Relaxed surfaces of Cs2S21Sc18 (P-62m)

Miller indices refer to the conventional cell with roughly a = 6.4 Å, c = 23.7 Å. A slab's termination, or an adsorbate's site, needn't be the most stable one. Unless it was free, the lattice is the bulk crystal's, which may come from another functional.

A (21-31) slab (10 Cs, 105 S and 90 Sc atoms), relaxed in r2SCAN+rVV10 with the first 101 atoms held:
205
Lattice="16.788 0 0 5.9957 23.7559 0 0 0 29.8761" pbc="T T F"
S 8.394 11.363 12.447
Sc 10.392 19.184 12.442
Sc 17.591 3.543 12.455
S 11.991 5.111 12.594
Sc 19.586 12.914 12.584
S 15.986 20.554 12.571
Sc 6.396 6.582 12.724
S 13.989 14.476 12.72
S 17.588 8.191 12.864
Sc 19.585 16.084 12.862
S 9.991 2.11 13.037
Sc 6.395 9.753 13.001
S 8.394 17.555 12.991
Sc 4.396 3.482 13.149
S 11.991 11.303 13.137
Sc 13.987 19.124 13.126
S 19.597 20.495 13.245
S 15.589 5.052 13.284
Sc 6.395 12.853 13.273
Sc 9.993 6.522 13.411
S 17.588 14.415 13.41
Cs 8.394 23.151 13.482
S 4.397 8.13 13.554
Sc 6.396 16.024 13.552
S 13.601 2.051 13.711
Sc 9.993 9.692 13.691
S 11.991 17.495 13.681
Sc 7.992 3.422 13.833
S 15.589 11.242 13.827
Sc 17.591 19.063 13.817
S 6.387 20.435 13.931
S 2.398 4.99 13.973
Sc 9.993 12.793 13.963
Sc 13.589 6.461 14.103
S 4.397 14.355 14.101
S 7.994 8.07 14.243
Sc 9.993 15.963 14.24
Cs 11.991 23.09 14.172
S 17.179 1.991 14.397
Sc 13.59 9.631 14.38
S 15.589 17.433 14.37
Sc 11.595 3.361 14.524
S 19.186 11.182 14.516
Sc 21.184 19.003 14.511
S 9.991 20.373 14.64
S 5.996 4.93 14.663
Sc 13.59 12.732 14.653
Sc 17.189 6.401 14.793
S 7.994 14.294 14.789
S 11.592 8.009 14.933
Sc 13.589 15.903 14.931
S 3.995 1.929 15.106
Sc 17.188 9.571 15.07
S 19.186 17.374 15.06
Sc 15.188 3.3 15.218
S 5.996 11.121 15.206
Sc 7.992 18.943 15.195
Sc 17.188 12.672 15.342
S 13.601 20.313 15.314
S 9.593 4.87 15.353
Sc 3.997 6.34 15.48
S 11.592 14.234 15.479
S 15.189 7.949 15.623
Sc 17.189 15.842 15.621
Cs 19.186 22.969 15.551
S 5.996 17.313 15.75
S 7.606 1.869 15.78
Sc 3.997 9.51 15.76
Sc 1.996 3.24 15.902
S 9.593 11.061 15.896
Sc 11.595 18.882 15.886
S 13.191 4.808 16.042
Sc 3.997 12.611 16.032
S 17.179 20.253 16
Sc 7.593 6.28 16.172
S 15.189 14.173 16.17
Cs 5.996 22.908 16.241
S 1.998 7.888 16.312
Sc 3.997 15.782 16.309
Sc 7.595 9.45 16.449
S 9.593 17.251 16.439
S 11.183 1.809 16.466
Sc 5.599 3.179 16.593
S 13.191 11 16.586
Sc 15.188 18.821 16.58
S 16.788 4.748 16.732
Sc 7.595 12.551 16.722
S 20.783 20.191 16.709
Sc 11.193 6.219 16.862
S 18.786 14.113 16.858
S 5.597 7.828 17.002
Sc 7.593 15.721 17
Sc 11.192 9.389 17.139
S 13.191 17.192 17.129
S 14.787 1.747 17.175
Sc 9.193 3.118 17.287
S 16.788 10.94 17.275
Sc 18.784 18.761 17.264
S 3.597 4.689 17.422
Sc 11.192 12.49 17.411
S 7.606 20.132 17.383
S 1.458 3.016 7.978
S 5.177 2.704 8.746
Cs 20.165 23.382 8.886
Sc 16.501 4.005 9.273
S 8.762 2.683 9.394
Cs 7.601 23.463 9.435
Sc 3.187 3.692 9.641
S 18.243 20.485 9.57
S 14.465 5.488 9.763
Cs 12.891 23.479 9.766
S 12.365 2.469 10.128
S 21.967 20.613 10.269
Sc 6.755 3.639 10.354
S 14.33 11.54 10.432
S 18.058 5.422 10.536
Sc 16.476 19.197 10.63
S 14.469 17.613 10.804
S 15.991 2.244 10.865
Sc 12.618 6.793 10.892
Sc 10.32 3.467 11.046
S 8.825 20.443 10.98
S 4.795 5.332 11.124
S 17.977 11.498 11.136
Sc 19.976 19.438 11.061
Sc 12.543 9.858 11.175
Sc 15.994 6.661 11.45
Sc 12.473 13.034 11.404
S 10.594 8.28 11.492
S 2.8 2.222 11.591
S 18.049 17.575 11.56
Sc 13.934 3.535 11.668
Sc 15.992 9.95 11.671
Sc 12.552 16.178 11.665
Sc 6.768 19.407 11.734
S 12.381 20.433 11.747
S 8.387 5.211 11.842
S 4.787 11.428 11.831
Sc 15.967 12.908 11.925
Cs 17.79 23.293 11.908
S 10.553 14.566 12.03
Sc 2.807 6.62 12.152
S 4.817 17.57 12.167
S 6.387 2.162 12.303
S 14.104 8.245 12.29
Sc 15.985 16.172 12.266
Sc 2.788 9.897 12.367
S 5.622 14.042 17.473
Sc 14.822 6.144 17.621
S 9.21 7.768 17.623
Sc 11.195 15.695 17.727
Sc 12.792 3.242 17.843
S 16.779 17.103 17.788
Sc 5.634 18.573 17.805
Cs 12.912 22.706 17.821
Sc 14.821 9.32 17.933
S 3.605 10.873 17.991
S 1.556 1.922 18.084
Sc 1.641 6.196 18.122
S 7.149 4.459 18.245
Sc 14.817 12.42 18.209
S 9.215 13.995 18.17
S 11.122 20.041 18.188
S 12.797 7.703 18.29
Sc 16.308 3.084 18.468
Sc 18.413 9.19 18.457
Sc 14.804 15.593 18.457
Sc 9.166 18.509 18.493
S 20.409 17.073 18.557
S 7.194 10.81 18.656
Sc 18.411 12.455 18.74
Cs 17.168 22.435 18.75
Sc 5.255 6.104 18.781
S 12.788 13.945 18.843
S 10.712 4.384 18.874
Sc 18.438 15.469 18.933
S 14.678 20.057 18.872
S 16.463 7.642 18.989
Sc 5.221 9.119 19.153
Sc 12.741 18.406 19.197
S 10.688 10.761 19.255
S 7.151 17.085 19.312
Sc 8.839 6.033 19.43
Sc 5.226 12.398 19.408
S 16.465 13.89 19.534
S 14.359 4.437 19.604
Sc 5.258 15.4 19.572
S 3.242 7.557 19.656
S 18.32 19.544 19.725
Sc 8.8 9.041 19.812
Sc 16.216 18.422 19.794
Sc 12.294 5.878 19.957
S 10.686 17.07 19.989
S 14.202 10.69 20.084
Sc 8.796 12.345 20.104
S 20.034 13.84 20.192
S 6.832 7.474 20.317
Sc 12.225 9.089 20.29
Sc 8.826 15.356 20.264
Sc 12.223 12.227 20.57
S 14.335 16.905 20.708
Sc 12.279 15.425 20.821
S 6.82 13.792 20.865
S 10.466 7.384 20.987
S 10.451 13.762 21.561

A (21-31) slab (10 Cs, 105 S and 90 Sc atoms), relaxed in r2SCAN+rVV10 with the first 102 atoms held:
205
Lattice="16.788 0 0 5.9957 23.7559 0 0 0 29.8721" pbc="T T F"
Sc 3.195 3.785 12.45
S 10.792 11.606 12.444
Sc 12.794 19.427 12.434
S 18.378 20.798 12.548
S 14.39 5.353 12.59
Sc 5.196 13.156 12.58
Sc 8.792 6.824 12.719
S 16.388 14.718 12.717
Cs 7.195 23.453 12.788
S 3.197 8.433 12.86
Sc 5.197 16.326 12.857
S 12.382 2.354 13.014
Sc 8.794 9.995 12.997
S 10.792 17.796 12.987
Sc 6.798 3.724 13.141
S 14.39 11.545 13.133
Sc 16.388 19.366 13.128
S 17.987 5.293 13.28
Sc 8.794 13.095 13.269
S 21.982 20.736 13.257
Sc 12.392 6.764 13.41
S 19.985 14.657 13.406
S 6.796 8.372 13.55
Sc 8.792 16.266 13.548
S 15.986 2.292 13.723
Sc 12.391 9.934 13.687
S 14.39 17.737 13.677
Sc 10.392 3.663 13.835
S 17.987 11.485 13.823
Sc 19.983 19.306 13.812
S 8.805 20.677 13.931
S 4.797 5.234 13.969
Sc 12.391 13.035 13.959
Sc 15.989 6.703 14.097
S 6.796 14.597 14.096
S 10.392 8.312 14.24
Sc 12.392 16.205 14.238
Cs 14.39 23.332 14.168
S 2.809 2.233 14.397
Sc 15.989 9.874 14.377
S 17.987 17.676 14.366
Sc 13.987 3.603 14.519
S 4.797 11.424 14.513
Sc 6.798 19.245 14.503
Sc 15.989 12.974 14.649
S 12.382 20.616 14.617
S 8.394 5.172 14.659
Sc 2.797 6.643 14.788
S 10.392 14.536 14.786
S 13.989 8.251 14.929
Sc 15.989 16.145 14.926
Cs 17.987 23.272 14.857
S 6.387 2.172 15.083
Sc 2.798 9.813 15.066
S 4.797 17.614 15.056
Sc 17.591 3.543 15.21
S 8.394 11.363 15.202
Sc 10.392 19.184 15.197
S 11.991 5.111 15.349
Sc 19.586 12.914 15.338
S 15.986 20.554 15.326
Sc 6.396 6.582 15.479
S 13.989 14.476 15.475
S 17.588 8.191 15.619
Sc 19.585 16.084 15.617
S 8.394 17.555 15.746
S 9.991 2.11 15.792
Sc 6.395 9.753 15.756
Sc 4.396 3.482 15.904
S 11.991 11.303 15.892
Sc 13.987 19.124 15.881
S 15.589 5.052 16.038
Sc 6.395 12.853 16.028
S 19.597 20.495 16
Sc 9.993 6.522 16.166
S 17.588 14.415 16.165
Cs 8.394 23.151 16.237
S 4.397 8.13 16.309
Sc 6.396 16.024 16.307
Sc 9.993 9.692 16.446
S 11.991 17.495 16.435
S 13.601 2.051 16.466
Sc 7.992 3.422 16.588
S 15.589 11.242 16.582
Sc 17.591 19.063 16.572
S 2.398 4.99 16.728
Sc 9.993 12.793 16.718
S 6.387 20.435 16.686
Sc 13.589 6.461 16.857
S 4.397 14.355 16.855
Cs 11.991 23.09 16.926
S 7.994 8.07 16.998
Sc 9.993 15.963 16.995
Sc 13.59 9.631 17.135
S 15.589 17.433 17.125
S 17.179 1.991 17.152
Sc 11.595 3.361 17.279
S 19.186 11.182 17.271
Sc 21.184 19.003 17.266
S 5.996 4.93 17.418
Sc 13.59 12.732 17.407
S 9.991 20.373 17.395
S 3.886 3.267 7.985
S 7.722 3.114 8.728
Sc 2.104 4.266 9.245
Cs 9.402 23.688 9.281
S 20.649 20.533 9.495
Sc 5.586 3.939 9.644
S 16.883 5.775 9.741
S 14.577 3.006 9.999
Cs 13.483 23.524 10.185
S 16.728 11.783 10.427
S 7.567 20.863 10.361
Sc 8.952 4.074 10.541
S 3.666 5.658 10.529
Sc 18.859 19.403 10.607
S 16.848 17.837 10.802
S 1.549 2.541 10.856
Sc 14.999 7.032 10.885
S 11.256 20.602 10.873
S 3.587 11.742 11.131
Sc 5.575 19.65 11.061
S 7.136 5.609 11.161
Sc 14.934 10.111 11.166
Cs 20.305 23.56 11.236
Sc 12.828 3.971 11.292
Sc 14.869 13.277 11.399
Sc 18.394 6.906 11.452
S 12.989 8.535 11.487
S 5.196 2.44 11.559
Sc 16.281 3.84 11.647
S 20.424 17.795 11.586
Sc 18.389 10.195 11.669
Sc 14.936 16.412 11.665
Sc 9.203 19.64 11.731
S 10.775 5.459 11.75
S 7.186 11.669 11.827
S 14.786 20.691 11.771
Sc 18.364 13.15 11.924
S 12.944 14.804 12.029
Sc 5.179 6.872 12.168
S 7.217 17.798 12.16
S 8.814 2.379 12.273
S 16.493 8.493 12.277
Sc 18.365 16.402 12.272
Sc 5.186 10.144 12.363
S 8.02 14.283 17.47
Sc 17.23 6.397 17.597
S 11.601 8.004 17.623
Sc 13.586 15.938 17.721
S 19.185 17.351 17.802
Sc 8.011 18.788 17.792
Sc 17.212 9.558 17.933
S 6.005 11.118 17.985
S 3.94 2.077 18.082
Sc 4.039 6.445 18.116
S 9.555 4.714 18.229
Sc 17.215 12.663 18.205
S 11.613 14.237 18.165
S 13.535 20.304 18.174
Sc 15.123 2.968 18.322
S 15.192 7.933 18.289
Sc 1.902 3.313 18.447
Sc 4.026 9.437 18.454
Sc 17.208 15.835 18.453
Sc 11.59 18.747 18.492
S 6.007 17.32 18.572
Cs 18.997 22.916 18.604
S 9.593 11.05 18.652
Sc 4.022 12.694 18.737
S 13.129 4.694 18.829
Sc 7.651 6.348 18.779
S 15.187 14.192 18.835
S 17.03 20.251 18.819
Sc 4.049 15.699 18.934
S 2.079 7.888 18.978
Sc 7.617 9.364 19.15
Sc 15.13 18.659 19.187
S 13.092 10.996 19.256
S 9.552 17.331 19.307
Sc 11.212 6.286 19.446
Sc 7.626 12.638 19.405
S 18.863 14.13 19.532
S 16.785 4.738 19.551
Sc 7.659 15.641 19.568
S 20.681 19.959 19.647
Cs 6.097 22.691 19.583
S 5.638 7.802 19.653
Sc 11.198 9.28 19.815
Sc 18.617 18.724 19.781
Sc 14.716 6.122 19.991
S 13.086 17.308 19.99
S 14.842 1.491 20.064
S 16.597 10.93 20.08
Sc 11.197 12.588 20.096
S 5.647 14.08 20.191
S 9.22 7.722 20.319
Sc 14.628 9.312 20.289
Sc 11.223 15.597 20.259
Sc 14.625 12.474 20.563
S 16.743 17.16 20.694
Sc 14.691 15.669 20.818
S 9.221 14.034 20.862
S 12.859 7.625 20.993
S 12.853 14.005 21.553
